Relaxed structures: Fm-3m Rh(100) on Fm-3m BaO(100)

2 cells of Rh(100) on 1 of BaO(100), with [010] along [011]; the film is strained by +2.8% and +2.8% in the plane and −2.4% along its normal. The learned potential PET-MAD placed the film on the substrate, for up to three pairs of terminations. DFT then relaxed up to 6 Å on each side of the interface, with the rest of the substrate held and the rest of the film rigid, and the same atoms of each slab alone.

The interface (Ba7O7Rh14), relaxed in r2SCAN+rVV10:
28
Lattice="3.9007 0 0 0 3.9007 0 0 0 43.2" pbc="T T F"
Ba 3.9 3.9 6.631
O 1.946 1.942 6.769
O 3.893 0.004 9.303
Ba 1.953 1.954 9.361
Ba 0 0 12.141
O 1.95 1.95 12.141
O 0 0 14.899
Ba 1.95 1.95 14.899
Ba 0 0 17.657
O 1.95 1.95 17.657
O 0.004 0.007 20.355
Ba 1.954 1.953 20.418
Ba 0.005 0 23.117
O 1.973 1.971 23.243
Rh 1.998 2 25.459
Rh 0.068 0.074 25.796
Rh 2.014 0.059 27.454
Rh 0.056 2.02 27.454
Rh 0.061 0.066 29.311
Rh 2.009 2.013 29.278
Rh 2.01 0.063 31.135
Rh 0.059 2.014 31.135
Rh 0.059 0.064 32.984
Rh 2.009 2.014 32.984
Rh 2.008 0.062 34.836
Rh 0.057 2.012 34.836
Rh 0.06 0.062 36.57
Rh 2.01 2.012 36.57

The strained slab of Fm-3m Rh(100) alone (Rh14), relaxed in r2SCAN+rVV10:
14
Lattice="3.9007 0 0 0 3.9007 0 0 0 24" pbc="T T F"
Rh 0.073 0.075 6.55
Rh 2.023 2.025 6.55
Rh 2.023 0.075 8.306
Rh 0.072 2.025 8.306
Rh 0.073 0.075 10.159
Rh 2.023 2.025 10.159
Rh 2.023 0.075 11.999
Rh 0.073 2.025 11.999
Rh 0.072 0.076 13.848
Rh 2.022 2.026 13.848
Rh 2.021 0.074 15.699
Rh 0.071 2.024 15.699
Rh 0.074 0.074 17.434
Rh 2.024 2.024 17.434
